Relaxed structures from a DFT study of In on Al's site near the interface of amorphous Al2O3 on amorphous InGaZnO4

They can include metastable forms and reference structures, such as a clean host or a free molecule. Learned potentials proposed many of the starting structures, and made any amorphous part.

A periodic cell (Al51Ga20In21O158Zn20, charge +2), relaxed in r2SCAN:
270
Lattice="11 0 0 0 11 0 0 0 25.6374" pbc="T T T"
Ga 8.283 3.73 0.287
O 7.583 9.474 0.254
O 0.28 9.913 0.254
In 2.575 3.95 0.502
Zn 6.907 0.231 0.675
Zn 3.547 0.534 0.681
O 5.708 7.173 0.664
Ga 5.694 5.285 1.092
O 8.977 5.298 1.077
In 10.96 6.135 1.15
In 3.579 7.506 1.087
O 1.397 7.712 1.137
In 9.421 9.09 1.089
O 5.86 3.221 1.186
O 3.842 5.381 1.338
O 3.083 2.199 1.634
O 9.086 2.705 1.631
Zn 0.003 2.879 1.65
O 3.371 9.794 1.591
O 0.397 0.962 1.756
Zn 1.493 9.64 1.836
O 0.926 4.471 2.176
O 5.835 0.283 2.351
O 9.672 7.504 2.537
O 8.832 10.572 2.537
Ga 5.838 2.106 2.584
O 6.421 5.542 2.877
Zn 8.47 5.784 2.938
Ga 10.411 0.282 3.142
O 4.359 7.689 3.09
Ga 2.88 2.017 3.432
Zn 8.89 2.825 3.549
O 0.438 9.699 3.495
In 4.35 9.885 3.463
O 1.122 6.713 3.708
O 7.18 2.073 3.856
O 4.628 2.687 3.889
Zn 5.011 4.69 3.98
Ga 1.357 4.864 3.962
Ga 10.777 7.947 3.962
O 2.966 0.352 4.148
O 9.378 4.536 4.223
In 7.462 10.917 4.218
O 1.659 2.998 4.342
Zn 2.938 7.109 4.274
In 6.104 7.326 4.291
O 10.122 1.445 4.534
O 6.094 9.386 4.46
O 3.229 5.18 4.564
O 7.983 6.896 5.03
Zn 1.664 10.16 4.993
O 3.038 8.827 5.105
Ga 5.729 2.391 5.506
Zn 0.138 2.892 5.626
O 6.192 4.214 5.552
O 8.832 10.096 5.61
O 10.702 8.089 5.759
O 0.847 4.88 5.878
In 8.351 4.985 5.946
O 6.618 0.886 5.988
O 5.095 6.793 6.1
In 2.79 4.037 6.366
O 4.13 2.319 6.557
In 8.736 8.241 6.647
In 9.861 0.515 6.697
Zn 0.335 6.512 6.731
O 0.929 10.722 6.696
In 3.955 8.283 6.921
Zn 2.749 0.89 7.046
O 9.706 2.645 7.02
O 1.496 2.514 7.142
Zn 5.678 5.354 7.316
O 4.196 10.366 7.322
O 9.449 6.248 7.386
O 1.836 7.64 7.548
In 6.399 10.797 7.712
O 7.441 4.435 7.762
O 7.032 8.771 7.8
Ga 0.862 9.231 7.819
O 4.019 4.502 8.022
O 8.436 0.39 8.293
O 10.146 8.927 8.435
In 8.053 2.537 8.485
Ga 4.369 2.688 8.514
O 6.037 1.881 8.602
In 0.224 3.07 8.735
Zn 8.515 5.519 8.999
O 3.314 1.146 9.062
O 4.222 8.288 9.056
O 10.932 1.044 9.222
O 5.954 6.076 9.211
Ga 3.873 10.194 9.224
O 1.958 9.732 9.305
Zn 2.298 7.608 9.53
O 9.427 3.834 9.611
In 6.34 8.124 9.66
O 1.732 3.894 9.909
O 5.672 10.387 9.857
Zn 1.605 0.545 9.955
Ga 9.992 7.917 10.008
O 0.514 6.947 10.234
O 8.336 7.041 10.213
In 9.386 0.149 10.273
Ga 4.699 5.24 10.25
O 4.513 3.379 10.373
Zn 6.007 1.346 10.519
O 7.931 1.683 10.565
O 3.21 6.359 10.712
Ga 2.847 2.992 11.172
O 9.712 9.327 11.203
In 1.233 5.363 11.435
O 2.146 1.369 11.588
In 9.15 2.94 11.654
O 3.437 9.311 11.728
Ga 4.257 7.462 11.922
O 5.94 8.417 11.944
O 0.088 3.547 12.005
O 5.451 5.858 11.953
Zn 7.603 6.316 12
O 10.112 0.935 12.225
O 5.165 1.184 12.211
Zn 5.077 10.28 12.254
O 8.302 4.625 12.538
O 2.766 4.21 12.551
Ga 0.848 1.156 12.855
Ga 9.787 9.001 13.019
O 8.321 7.794 13.226
Ga 2.351 9.134 13.237
O 0.383 5.881 13.293
Zn 4.358 4.847 13.378
O 3.282 7.355 13.448
O 0.555 8.42 13.381
Ga 5.96 1.947 13.635
O 7.829 2.123 13.624
Ga 6.694 8.441 13.784
O 1.615 10.77 13.801
O 5.876 3.769 13.931
In 10.951 4.061 14.012
O 6.261 10.196 14.048
Al 7.681 4.033 14.089
O 0.488 2.074 14.408
Al 0.627 7.061 14.521
O 9.502 10.041 14.516
In 9.337 1.164 14.846
O 7.435 5.6 15.024
O 9.189 3.626 15.06
O 3.078 9.21 15.072
O 5.723 7.611 15.221
O 5.335 1.447 15.345
O 4.122 5.673 15.292
Al 3.618 7.49 15.279
O 10.19 7.245 15.525
O 1.939 6.703 15.595
Al 1.916 10.44 15.568
O 3.014 3.344 15.731
Al 6.193 10.928 15.664
Al 5.806 5.732 15.828
O 0.682 4.234 16.031
Al 2.452 5.015 16.042
Al 8.637 6.495 16.032
Al 9.812 9.004 15.956
Al 1.3 2.462 16.111
O 7.829 0.356 16.233
O 2.192 0.976 16.298
O 8.186 8.263 16.325
O 0.44 9.68 16.33
Al 4.565 2.748 16.362
O 10.482 1.878 16.679
O 5.711 4.112 16.732
Al 9.658 3.514 16.827
O 5.525 9.746 16.783
Al 6.52 8.232 16.939
O 8.888 5.167 17.226
O 3.912 7.656 17.253
O 7.989 2.822 17.409
O 6.624 6.398 17.381
Al 7.198 4.369 17.666
O 2.719 10.166 17.699
Al 7.864 1.135 17.833
O 2.485 5.214 17.813
Al 4.173 9.303 17.832
O 4.275 1.938 17.893
Al 2.614 1.048 18.139
O 1.531 2.595 18.061
Al 0.964 9.599 18.053
Al 2.714 6.872 18.325
O 1.354 7.95 18.521
O 10.301 3.544 18.569
O 10.188 9.11 18.582
O 6.438 0.507 18.653
Al 10.854 1.784 18.651
Al 1.15 4.301 18.663
O 6.744 8.51 18.717
O 0.859 0.212 18.832
O 9.283 0.813 18.822
O 0.114 5.76 18.929
Al 7.189 6.805 19.181
Al 9.433 5.071 19.256
Al 10.692 7.465 19.265
O 7.438 4.795 19.367
O 8.938 6.86 19.363
Al 5.091 1.529 19.456
O 4.536 9.343 19.629
Al 9.46 10.292 19.683
Al 6.36 9.971 19.806
O 3.328 0.91 19.876
O 3.434 6.74 19.936
O 5.962 2.821 20.445
O 1.878 4.242 20.35
O 5.92 6.414 20.373
O 0.438 1.918 20.456
O 7.971 10.162 20.532
Al 0.959 0.199 20.724
Al 4.814 7.781 20.748
Al 6.128 4.643 20.809
O 5.546 0.369 20.887
O 2.072 9.77 20.862
Al 3.754 10.506 20.941
O 9.742 4.726 20.978
O 0.119 7.475 21.005
Al 2.941 5.48 21.06
O 10.44 10.35 21.102
Al 1.299 2.991 21.487
O 6.165 8.797 21.479
O 4.363 4.591 21.659
Al 6.574 1.67 21.811
Al 1.674 8.201 21.798
Al 0.038 5.764 21.852
O 3.593 8.212 22.028
O 1.8 6.291 22.147
O 8.243 2.338 22.244
Al 7.573 9.612 22.159
O 7.168 4.861 22.316
Al 8.835 4.17 22.407
O 0.988 0.475 22.543
O 2.691 2.452 22.509
O 0.445 3.986 22.641
O 3.858 10.923 22.765
Al 4.133 3.373 22.932
Al 10.596 10.245 22.891
O 6.988 0.114 23.024
O 9.047 9.074 23.006
O 5.602 2.403 23.132
O 9.784 5.95 23.122
Al 2.461 0.848 23.318
O 0.757 8.859 23.287
O 5.014 6.435 23.644
Al 6.575 5.761 23.73
Al 4.149 7.916 23.655
Al 5.343 10.831 23.745
Al 9.271 7.47 23.791
Al 8.673 1.686 23.86
O 9.983 0.519 24.196
O 9.303 3.528 24.193
O 7.574 7.164 24.214
Al 0.091 3.924 24.335
O 5.369 9.127 24.266
O 4.058 3.481 24.698
O 2.827 8.054 24.775
O 2.14 0.53 24.978
Al 5.704 2.645 25.03
Al 1.045 8.399 25.026
O 6.689 4.601 25.104
O 5.192 0.812 25.232
O 7.502 1.95 25.194
O 1 5.14 25.206
Al 6.564 8.226 25.224
O 10.264 7.668 25.253
O 0.565 2.568 25.353
Al 0.434 0.74 25.515

A periodic cell (Al51Ga20In21O158Zn20, charge +2), relaxed in r2SCAN:
270
Lattice="11 0 0 0 11 0 0 0 25.6374" pbc="T T T"
O 7.56 9.476 0.224
O 0.272 9.916 0.237
Ga 8.297 3.75 0.296
In 2.576 3.953 0.481
O 5.688 7.182 0.645
Zn 6.968 0.255 0.708
Zn 3.551 0.541 0.689
In 9.401 9.094 1.028
Ga 5.692 5.3 1.054
O 8.968 5.323 1.088
In 3.573 7.512 1.084
O 1.39 7.721 1.149
O 5.845 3.238 1.165
In 10.941 6.149 1.164
O 3.839 5.377 1.347
O 9.086 2.662 1.596
Zn 10.986 2.911 1.623
O 3.313 9.837 1.629
O 0.411 0.984 1.732
O 3.085 2.211 1.653
Zn 1.439 9.648 1.841
O 0.917 4.488 2.191
O 5.79 0.293 2.374
O 8.732 10.641 2.411
O 9.608 7.564 2.529
Ga 5.728 2.132 2.554
O 6.387 5.583 2.846
Zn 8.429 5.838 2.921
Ga 10.309 0.338 3.026
O 4.274 7.727 3.093
Ga 2.802 2.051 3.44
Zn 8.789 2.919 3.465
O 0.338 9.765 3.48
In 4.223 9.916 3.515
O 0.998 6.755 3.73
O 7.1 2.133 3.808
O 4.551 2.729 3.881
Zn 4.931 4.74 3.894
Ga 1.314 4.918 3.964
Ga 10.679 8.022 3.967
In 7.308 10.95 4.09
O 2.885 0.422 4.243
Zn 2.823 7.169 4.247
O 9.343 4.559 4.259
In 6.006 7.357 4.262
O 10.068 1.504 4.433
O 1.624 3.053 4.393
O 5.96 9.428 4.53
O 3.173 5.245 4.555
O 7.905 6.94 4.96
Zn 1.527 10.23 5.007
O 2.893 8.88 5.109
O 8.703 10.065 5.405
Ga 5.708 2.486 5.456
O 6.115 4.306 5.488
Zn 0.04 3.039 5.569
O 10.621 8.194 5.779
O 0.818 4.947 5.911
In 8.212 5.038 5.912
O 6.623 0.991 5.959
O 5.045 6.88 6.115
In 2.775 4.092 6.346
In 9.706 0.565 6.363
In 8.613 8.263 6.545
O 4.141 2.395 6.574
Zn 0.249 6.586 6.705
O 0.764 10.819 6.711
In 3.857 8.35 6.886
Zn 2.745 0.979 6.986
O 9.688 2.641 6.961
O 1.492 2.581 7.192
Zn 5.584 5.418 7.317
O 4.135 10.457 7.254
O 9.347 6.342 7.354
O 1.72 7.742 7.581
In 6.319 10.849 7.622
O 7.361 4.454 7.738
O 7.054 8.865 7.82
Ga 0.79 9.346 7.849
O 8.416 0.458 8.062
O 3.934 4.553 8.057
In 7.991 2.567 8.408
Ga 4.361 2.745 8.543
In 0.106 3.031 8.635
O 10.113 9.108 8.644
O 6.019 1.914 8.69
Zn 8.418 5.594 8.962
O 4.177 8.397 9.004
O 3.277 1.227 9.066
O 5.971 6.158 9.224
Ga 3.847 10.307 9.155
O 1.932 9.877 9.296
O 9.35 3.838 9.517
Zn 2.308 7.733 9.524
In 6.29 8.203 9.655
O 10.836 1.286 9.777
O 5.665 10.426 9.776
In 9.322 10.89 9.86
Zn 1.604 0.648 10.046
Ga 10.03 7.947 10.154
O 1.388 3.705 10.288
Ga 4.762 5.314 10.303
O 8.383 7.075 10.255
O 4.424 3.482 10.387
O 0.613 7.103 10.402
Zn 6.135 1.242 10.576
O 8.076 1.474 10.561
O 3.285 6.471 10.7
O 9.788 9.442 11.308
Ga 2.936 3.007 11.391
O 0.393 3.994 11.373
In 9.335 2.88 11.459
O 2.245 1.362 11.707
In 1.525 5.847 11.826
O 5.92 8.534 11.931
O 3.378 9.328 11.867
O 5.532 5.938 11.978
Zn 7.677 6.232 12.003
Ga 4.303 7.544 11.963
O 5.133 1.247 12.206
O 8.416 4.489 12.441
Zn 4.973 10.346 12.399
O 2.848 4.357 12.596
O 10.338 1.72 12.955
Ga 1.132 1.171 13.135
Ga 9.796 8.919 13.079
O 8.31 7.758 13.195
Ga 2.269 9.044 13.331
Zn 4.444 4.956 13.434
O 0.239 5.71 13.445
O 3.213 7.206 13.404
O 0.536 8.216 13.413
Ga 5.896 1.989 13.678
O 7.727 2.079 13.685
Ga 6.705 8.445 13.771
O 5.911 3.816 13.912
In 0.037 3.806 13.981
Al 7.752 3.976 14.029
O 1.481 10.634 13.968
O 6.226 10.194 14.058
O 1.497 2.473 14.303
O 9.531 10.002 14.521
Al 0.541 6.916 14.663
In 9.226 1.129 14.832
O 9.258 3.598 14.993
O 7.493 5.566 14.97
O 3.1 9.127 15.066
O 5.721 7.592 15.174
Al 3.647 7.428 15.309
O 5.327 1.44 15.386
O 4.172 5.655 15.351
O 1.96 6.65 15.611
O 10.155 7.217 15.656
Al 1.981 10.347 15.736
Al 6.173 10.91 15.681
Al 5.884 5.663 15.815
O 3.144 3.383 15.961
Al 9.807 8.998 16.003
Al 1.5 2.466 16.131
O 0.702 4.204 16.128
Al 2.486 5 16.128
Al 8.572 6.472 16.122
O 7.822 0.249 16.245
O 2.315 0.931 16.339
O 8.16 8.3 16.285
O 10.617 1.834 16.385
O 0.448 9.62 16.396
Al 4.65 2.717 16.483
Al 9.83 3.484 16.738
O 5.819 4.067 16.756
O 5.495 9.724 16.785
Al 6.519 8.235 16.921
O 8.924 5.065 17.202
O 8.107 2.692 17.321
O 6.741 6.411 17.296
O 3.946 7.603 17.282
Al 7.324 4.202 17.655
O 2.713 10.065 17.669
Al 7.911 1.044 17.832
O 2.527 5.198 17.884
Al 4.192 9.246 17.873
O 4.333 1.875 17.977
O 1.565 2.528 18.095
Al 0.96 9.527 18.12
Al 2.656 0.99 18.187
Al 2.754 6.843 18.39
O 10.334 3.442 18.531
O 1.375 7.886 18.565
O 10.205 9.049 18.626
O 6.49 0.45 18.679
Al 10.926 1.737 18.725
Al 1.171 4.267 18.662
O 6.753 8.472 18.702
O 9.37 0.741 18.766
O 0.911 0.164 18.857
O 0.113 5.691 18.894
Al 7.213 6.758 19.138
Al 9.461 5.002 19.237
O 7.467 4.7 19.335
O 8.946 6.789 19.313
Al 10.701 7.384 19.291
Al 5.129 1.441 19.521
O 4.558 9.284 19.647
Al 9.49 10.247 19.707
Al 6.389 9.911 19.827
O 3.354 0.802 19.915
O 3.469 6.711 19.991
O 5.953 6.348 20.324
O 1.886 4.217 20.365
O 0.469 1.876 20.49
O 6.002 2.752 20.469
O 7.999 10.139 20.543
Al 0.994 0.156 20.759
Al 6.155 4.583 20.79
Al 4.863 7.716 20.776
O 5.582 0.293 20.919
O 2.052 9.701 20.857
O 9.773 4.675 20.964
O 0.108 7.424 21.019
Al 3.756 10.379 20.998
Al 2.958 5.44 21.093
O 10.452 10.354 21.126
Al 1.315 2.975 21.506
O 6.228 8.724 21.47
O 4.394 4.537 21.64
Al 6.611 1.617 21.839
Al 0.069 5.745 21.842
Al 1.655 8.137 21.793
O 3.633 8.273 22.015
O 1.847 6.265 22.187
Al 7.597 9.585 22.173
O 8.268 2.317 22.261
O 7.186 4.835 22.299
Al 8.861 4.163 22.402
O 2.708 2.43 22.513
O 1.021 0.431 22.567
O 0.466 3.972 22.652
O 3.875 10.908 22.792
Al 4.157 3.341 22.924
Al 10.614 10.221 22.907
O 7.006 0.081 23.04
O 9.07 9.058 23.023
O 5.615 2.359 23.143
O 9.798 5.907 23.12
Al 2.486 0.837 23.332
O 0.766 8.826 23.29
O 5.027 6.439 23.571
Al 4.151 7.913 23.644
Al 6.578 5.754 23.697
Al 9.287 7.437 23.777
Al 5.36 10.828 23.771
Al 8.703 1.7 23.882
O 10.006 0.526 24.205
O 9.316 3.525 24.208
O 7.582 7.152 24.197
Al 0.096 3.952 24.338
O 5.367 9.117 24.257
O 4.07 3.476 24.688
O 2.837 8.046 24.781
O 2.153 0.537 24.992
Al 5.719 2.635 25.026
Al 1.05 8.385 25.024
O 6.696 4.606 25.087
O 7.505 1.949 25.193
O 0.999 5.163 25.224
O 10.27 7.654 25.245
Al 6.56 8.213 25.2
O 5.206 0.805 25.263
O 0.599 2.592 25.346
Al 0.445 0.755 25.5

A periodic cell (Al51Ga20In21O158Zn20, charge -1, net moment 1 μB), relaxed in r2SCAN:
270
Lattice="11 0 0 0 11 0 0 0 25.6374" pbc="T T T"
O 7.592 9.488 0.222
O 0.289 9.923 0.234
Ga 8.287 3.745 0.324
In 2.567 3.951 0.501
O 5.708 7.18 0.633
Zn 6.939 0.253 0.677
Zn 3.571 0.535 0.69
Ga 5.697 5.297 1.083
O 8.974 5.326 1.067
In 3.583 7.515 1.084
O 1.396 7.719 1.119
In 9.425 9.095 1.082
O 5.869 3.223 1.17
In 10.957 6.141 1.165
O 3.843 5.389 1.301
O 3.097 2.205 1.624
O 9.074 2.654 1.608
O 3.362 9.791 1.57
O 0.406 0.967 1.75
Zn 10.977 2.887 1.659
Zn 1.488 9.642 1.837
O 0.942 4.465 2.154
O 5.793 0.285 2.297
O 9.672 7.52 2.528
O 8.821 10.578 2.51
Ga 5.815 2.101 2.569
O 6.417 5.545 2.85
Zn 8.467 5.793 2.944
Ga 10.4 0.291 3.129
O 4.347 7.693 3.076
Ga 2.868 2.02 3.424
Zn 8.871 2.835 3.53
O 0.428 9.706 3.485
In 4.328 9.878 3.46
O 1.109 6.706 3.67
O 7.171 2.046 3.82
O 4.616 2.678 3.879
Zn 5.018 4.693 3.985
Ga 1.354 4.861 3.954
Ga 10.776 7.947 3.963
O 2.938 0.346 4.116
O 9.378 4.533 4.221
In 7.463 10.92 4.221
O 1.627 2.989 4.313
Zn 2.927 7.108 4.278
In 6.094 7.33 4.286
O 6.087 9.398 4.436
O 10.1 1.443 4.521
O 3.223 5.171 4.553
O 7.985 6.896 5.001
Zn 1.647 10.164 5.003
O 3.026 8.834 5.108
Ga 5.734 2.404 5.502
O 6.203 4.209 5.513
Zn 0.123 2.903 5.623
O 8.826 10.083 5.597
O 10.72 8.097 5.756
O 0.849 4.883 5.863
In 8.32 4.977 5.944
O 6.637 0.905 5.991
O 5.091 6.8 6.091
In 2.79 4.052 6.374
O 4.131 2.327 6.548
In 8.739 8.229 6.641
In 9.842 0.512 6.684
Zn 0.328 6.505 6.737
O 0.918 10.728 6.71
In 3.948 8.287 6.921
Zn 2.746 0.898 7.046
O 9.713 2.634 7.027
O 1.497 2.516 7.132
Zn 5.672 5.369 7.332
O 4.207 10.382 7.319
O 9.444 6.255 7.373
O 1.833 7.63 7.556
In 6.399 10.815 7.72
O 7.431 4.429 7.771
O 7.032 8.79 7.792
Ga 0.857 9.223 7.818
O 4.017 4.504 8.034
O 8.437 0.399 8.31
O 10.144 8.923 8.447
In 8.054 2.554 8.482
Ga 4.368 2.695 8.51
O 6.033 1.879 8.605
In 0.238 3.073 8.738
Zn 8.524 5.525 8.992
O 3.307 1.16 9.063
O 4.228 8.299 9.051
O 5.959 6.081 9.245
Ga 3.873 10.196 9.213
O 10.92 1.078 9.32
O 1.96 9.735 9.3
Zn 2.295 7.601 9.538
O 9.444 3.844 9.616
In 6.339 8.118 9.642
O 1.758 3.891 9.906
O 5.647 10.409 9.911
Zn 1.609 0.535 9.965
Ga 9.992 7.912 10.018
O 8.334 7.046 10.226
In 9.356 0.152 10.304
Ga 4.706 5.242 10.264
O 0.509 6.94 10.263
O 4.532 3.372 10.39
Zn 5.987 1.401 10.534
O 7.92 1.702 10.589
O 3.213 6.35 10.729
Ga 2.851 2.985 11.173
O 9.73 9.33 11.223
In 1.238 5.333 11.433
O 2.155 1.357 11.602
In 9.164 2.973 11.63
O 3.42 9.295 11.734
Ga 4.247 7.454 11.933
O 0.099 3.499 12.028
O 5.446 5.861 11.987
Zn 7.57 6.307 11.983
O 5.927 8.419 11.97
O 5.144 1.187 12.232
Zn 5.09 10.28 12.157
O 10.071 0.93 12.341
O 8.282 4.621 12.548
O 2.756 4.175 12.576
Ga 0.847 1.183 12.858
Ga 9.786 8.981 13.029
O 8.315 7.78 13.241
Ga 2.349 9.139 13.244
O 0.398 5.865 13.3
Zn 4.345 4.836 13.375
O 0.557 8.421 13.404
O 3.276 7.356 13.468
Ga 5.933 1.939 13.657
O 7.793 2.121 13.659
Ga 6.683 8.445 13.775
O 1.616 10.778 13.803
O 5.857 3.761 13.969
In 10.964 4.048 14.018
Al 7.672 4.012 14.093
O 6.281 10.2 14.058
O 0.519 2.073 14.437
Al 0.637 7.049 14.516
O 9.501 10.013 14.534
In 9.351 1.143 14.78
O 7.434 5.579 15.04
O 9.196 3.617 15.057
O 3.069 9.208 15.097
O 5.727 7.602 15.232
O 4.115 5.67 15.313
Al 3.61 7.486 15.287
O 5.328 1.432 15.375
O 10.198 7.231 15.528
O 1.934 6.696 15.613
Al 1.902 10.445 15.555
Al 6.209 10.92 15.667
O 3.016 3.335 15.755
Al 5.803 5.717 15.829
Al 8.646 6.479 16.026
Al 9.821 8.986 15.967
Al 1.303 2.452 16.123
O 0.684 4.226 16.063
Al 2.452 5.008 16.055
O 7.845 0.349 16.23
O 2.194 0.962 16.321
O 8.197 8.241 16.344
O 0.444 9.675 16.345
Al 4.565 2.739 16.379
O 10.485 1.865 16.689
Al 9.665 3.5 16.82
O 5.706 4.103 16.752
O 5.532 9.738 16.785
Al 6.521 8.216 16.933
O 8.888 5.155 17.222
O 3.914 7.652 17.263
O 7.989 2.816 17.407
O 6.615 6.385 17.387
Al 7.204 4.364 17.664
O 2.728 10.164 17.742
Al 7.874 1.127 17.823
O 2.502 5.208 17.826
Al 4.179 9.298 17.833
O 4.274 1.933 17.913
O 1.535 2.591 18.075
Al 0.976 9.595 18.067
Al 2.614 1.04 18.156
Al 2.716 6.867 18.335
O 1.361 7.947 18.527
O 6.447 0.499 18.648
O 10.297 3.535 18.57
O 10.198 9.107 18.595
Al 10.855 1.783 18.651
Al 1.14 4.309 18.653
O 6.744 8.502 18.711
O 0.855 0.212 18.838
O 9.283 0.812 18.828
O 0.108 5.763 18.884
Al 9.445 5.076 19.247
Al 7.193 6.799 19.176
Al 10.696 7.455 19.28
O 7.442 4.783 19.366
O 8.934 6.856 19.357
Al 5.098 1.513 19.466
O 4.543 9.333 19.63
Al 9.469 10.291 19.689
Al 6.364 9.961 19.803
O 3.328 0.898 19.895
O 3.435 6.74 19.946
O 1.866 4.255 20.349
O 5.98 2.805 20.441
O 5.922 6.403 20.362
O 0.439 1.921 20.459
O 7.975 10.153 20.525
Al 0.96 0.205 20.73
Al 6.135 4.633 20.803
Al 4.822 7.771 20.752
O 5.553 0.355 20.881
O 2.054 9.763 20.852
Al 3.745 10.476 20.948
O 9.763 4.73 20.967
O 0.116 7.478 21.006
Al 2.938 5.481 21.072
O 10.432 10.38 21.114
Al 1.293 3.004 21.485
O 6.181 8.78 21.469
O 4.366 4.571 21.629
Al 6.59 1.66 21.816
Al 0.056 5.791 21.84
Al 1.658 8.184 21.788
O 3.6 8.253 22.013
O 8.257 2.343 22.246
O 1.826 6.287 22.177
Al 7.577 9.609 22.155
O 7.18 4.864 22.305
Al 8.86 4.199 22.404
O 1.002 0.477 22.545
O 2.692 2.462 22.5
O 0.442 3.988 22.645
O 3.859 10.933 22.76
Al 4.138 3.377 22.922
Al 10.603 10.252 22.897
O 6.975 0.104 23.003
O 9.052 9.081 23.004
O 5.609 2.413 23.117
O 9.785 5.952 23.11
Al 2.47 0.863 23.32
O 0.762 8.864 23.282
O 5.017 6.436 23.57
Al 4.148 7.91 23.638
Al 6.572 5.766 23.716
Al 5.342 10.83 23.741
Al 9.275 7.471 23.784
Al 8.707 1.732 23.871
O 9.995 0.537 24.191
O 9.31 3.544 24.194
O 7.572 7.173 24.191
O 5.368 9.124 24.248
Al 0.095 3.942 24.34
O 4.058 3.485 24.684
O 2.832 8.051 24.76
O 2.155 0.55 24.979
Al 5.714 2.654 25.019
Al 1.049 8.399 25.019
O 6.688 4.604 25.085
O 5.193 0.823 25.209
O 7.502 1.954 25.17
O 0.999 5.161 25.201
O 10.267 7.677 25.238
Al 6.569 8.234 25.212
O 0.573 2.582 25.349
Al 0.45 0.752 25.523
